Relaxed surfaces of PtNiCo6 (Fm-3m)

Miller indices refer to the conventional cell with roughly a = 7.2 Å. A slab's termination, or an adsorbate's site, needn't be the most stable one. Unless it was free, the lattice is the bulk crystal's, which may come from another functional.

A (111) slab (18 Co, 3 Ni and 3 Pt atoms, net moment 37 μB), relaxed in r2SCAN with the first 8 atoms held:
24
Lattice="5.0704 0 0 -2.5352 4.3911 0 0 0 24.5698" pbc="T T F"
Co 0 1.464 11.25
Ni 2.535 1.464 11.25
Co -1.268 3.659 11.25
Co 1.268 3.659 11.25
Co 1.268 0.732 13.32
Co 3.803 0.732 13.32
Pt 0 2.927 13.32
Co 2.535 2.927 13.32
Co 1.301 0.751 7.17
Co 3.769 0.751 7.17
Ni 0 2.927 7.171
Co 2.535 2.889 7.17
Co 2.535 0.011 9.149
Co 1.277 2.19 9.149
Co 3.793 2.19 9.149
Pt 0 0 9.179
Ni 0 0 15.346
Co 2.535 0.021 15.424
Co 1.286 2.185 15.424
Co 3.785 2.185 15.424
Co 0 1.449 17.323
Co -1.28 3.667 17.323
Co 1.28 3.667 17.323
Pt 2.535 1.464 17.574

A (331) slab (42 Co, 7 Ni and 7 Pt atoms, net moment 87.7 μB), relaxed in r2SCAN with the first 20 atoms held:
56
Lattice="5.0704 0 0 2.5352 11.0506 0 0 0 25.7353" pbc="T T F"
Co 1.268 2.617 11.223
Co 3.803 2.617 11.223
Co 2.535 8.143 11.223
Pt 5.07 8.143 11.223
Co 2.535 4.653 12.045
Ni 5.07 4.653 12.045
Co 3.803 10.178 12.045
Co 6.338 10.178 12.045
Co 2.535 1.163 12.868
Pt 5.07 1.163 12.868
Co 3.803 6.689 12.868
Co 6.338 6.689 12.868
Co 1.268 3.199 13.69
Co 3.803 3.199 13.69
Ni 2.535 8.724 13.69
Co 5.07 8.724 13.69
Pt 2.535 5.234 14.513
Co 5.07 5.234 14.513
Co 3.803 10.76 14.513
Co 6.338 10.76 14.513
Co 2.535 3.546 7.235
Ni 5.07 3.53 7.29
Pt 2.535 11.028 7.884
Co 3.845 5.539 8.027
Co 6.295 5.539 8.027
Co 2.535 0.046 8.156
Co 1.259 2.007 8.728
Co 3.811 2.007 8.728
Co 5.07 7.503 8.773
Ni 2.535 7.557 8.813
Co 3.79 9.589 9.543
Co 6.35 9.589 9.543
Pt 2.535 4.057 9.603
Co 5.07 4.099 9.599
Co 5.07 0.558 10.366
Co 3.806 6.118 10.378
Co 6.335 6.118 10.378
Ni 2.535 0.583 10.456
Ni 2.535 1.743 15.277
Co 3.819 7.316 15.296
Co 6.322 7.316 15.296
Co 5.07 1.745 15.356
Co 2.535 9.338 16.147
Co 1.248 3.721 16.158
Co 3.822 3.721 16.158
Pt 5.07 9.355 16.334
Co 1.266 0.382 16.858
Co 3.804 0.382 16.858
Ni 5.07 5.794 16.932
Co 2.535 5.787 16.976
Co 3.758 7.656 17.615
Co 6.383 7.656 17.615
Co 2.535 2.354 17.657
Pt 5.07 2.295 17.923
Co 1.297 4.408 18.397
Co 3.773 4.408 18.397

A (110) slab (30 Co, 5 Ni and 5 Pt atoms, net moment 62.7 μB), relaxed in r2SCAN with the first 16 atoms held:
40
Lattice="5.0704 0 0 0 7.1706 0 0 0 25.6283" pbc="T T F"
Co 0 0 10.913
Ni 2.535 0 10.913
Co 0 3.585 10.913
Pt 2.535 3.585 10.913
Co 1.268 1.793 12.18
Co 3.803 1.793 12.18
Co 1.268 5.378 12.18
Co 3.803 5.378 12.18
Pt 0 0 13.448
Co 2.535 0 13.448
Ni 0 3.585 13.448
Co 2.535 3.585 13.448
Co 1.268 1.793 14.716
Co 3.803 1.793 14.716
Co 1.268 5.378 14.716
Co 3.803 5.378 14.716
Co 1.316 1.951 7.316
Co 3.754 1.951 7.316
Co 1.316 5.22 7.316
Co 3.754 5.22 7.316
Pt 0 0 8.138
Co 2.535 0 8.375
Ni 0 3.585 8.443
Co 2.535 3.585 8.408
Co 1.241 1.732 9.668
Co 3.829 1.732 9.668
Co 1.241 5.438 9.668
Co 3.829 5.438 9.668
Ni 2.535 0 15.922
Co 0 3.585 15.944
Co 0 0 16.017
Pt 2.535 3.585 15.966
Co 1.258 1.778 17.276
Co 3.813 1.778 17.276
Co 1.258 5.393 17.276
Co 3.813 5.393 17.276
Co 2.535 0 18.282
Ni 0 3.585 18.344
Co 2.535 3.585 18.397
Pt 0 0 18.567

A (211) slab (42 Co, 7 Ni and 7 Pt atoms, net moment 88.6 μB), relaxed in r2SCAN with the first 20 atoms held:
56
Lattice="5.0704 0 0 0 12.4198 0 0 0 24.4658" pbc="T T F"
Co 0 4.14 10.769
Pt 2.535 4.14 10.769
Co 0 10.35 10.769
Ni 2.535 10.35 10.769
Co 1.268 2.07 11.501
Co 3.803 2.07 11.501
Co 1.268 8.28 11.501
Co 3.803 8.28 11.501
Pt 0 0 12.233
Co 2.535 0 12.233
Ni 0 6.21 12.233
Co 2.535 6.21 12.233
Co 1.268 4.14 12.965
Co 3.803 4.14 12.965
Co 1.268 10.35 12.965
Co 3.803 10.35 12.965
Co 0 2.07 13.697
Ni 2.535 2.07 13.697
Co 0 8.28 13.697
Pt 2.535 8.28 13.697
Co 1.207 2.079 7.304
Co 3.863 2.079 7.304
Pt 2.535 12.396 7.741
Co 0 0.05 7.981
Co 0 5.984 8.076
Ni 2.535 6.082 8.098
Co 1.24 4.075 8.548
Co 3.831 4.075 8.548
Co 1.276 10.402 8.699
Co 3.794 10.402 8.699
Pt 0 8.278 9.161
Co 2.535 2.022 9.311
Co 2.535 8.297 9.34
Ni 0 2.073 9.383
Co 1.284 12.403 10.017
Co 3.786 12.403 10.017
Co 1.255 6.251 10.096
Co 3.815 6.251 10.096
Co 1.251 6.214 14.428
Co 3.819 6.214 14.428
Co 1.307 12.387 14.423
Co 3.763 12.387 14.423
Ni 0 10.336 15.139
Pt 0 4.104 15.156
Co 2.535 4.126 15.162
Co 2.535 10.349 15.209
Co 1.224 8.256 15.831
Co 3.847 8.256 15.831
Co 1.29 2.049 15.913
Co 3.78 2.049 15.913
Co 0 0.016 16.412
Ni 2.535 6.244 16.536
Co 0 6.27 16.51
Pt 2.535 12.405 16.66
Co 1.296 4.275 17.235
Co 3.774 4.275 17.235
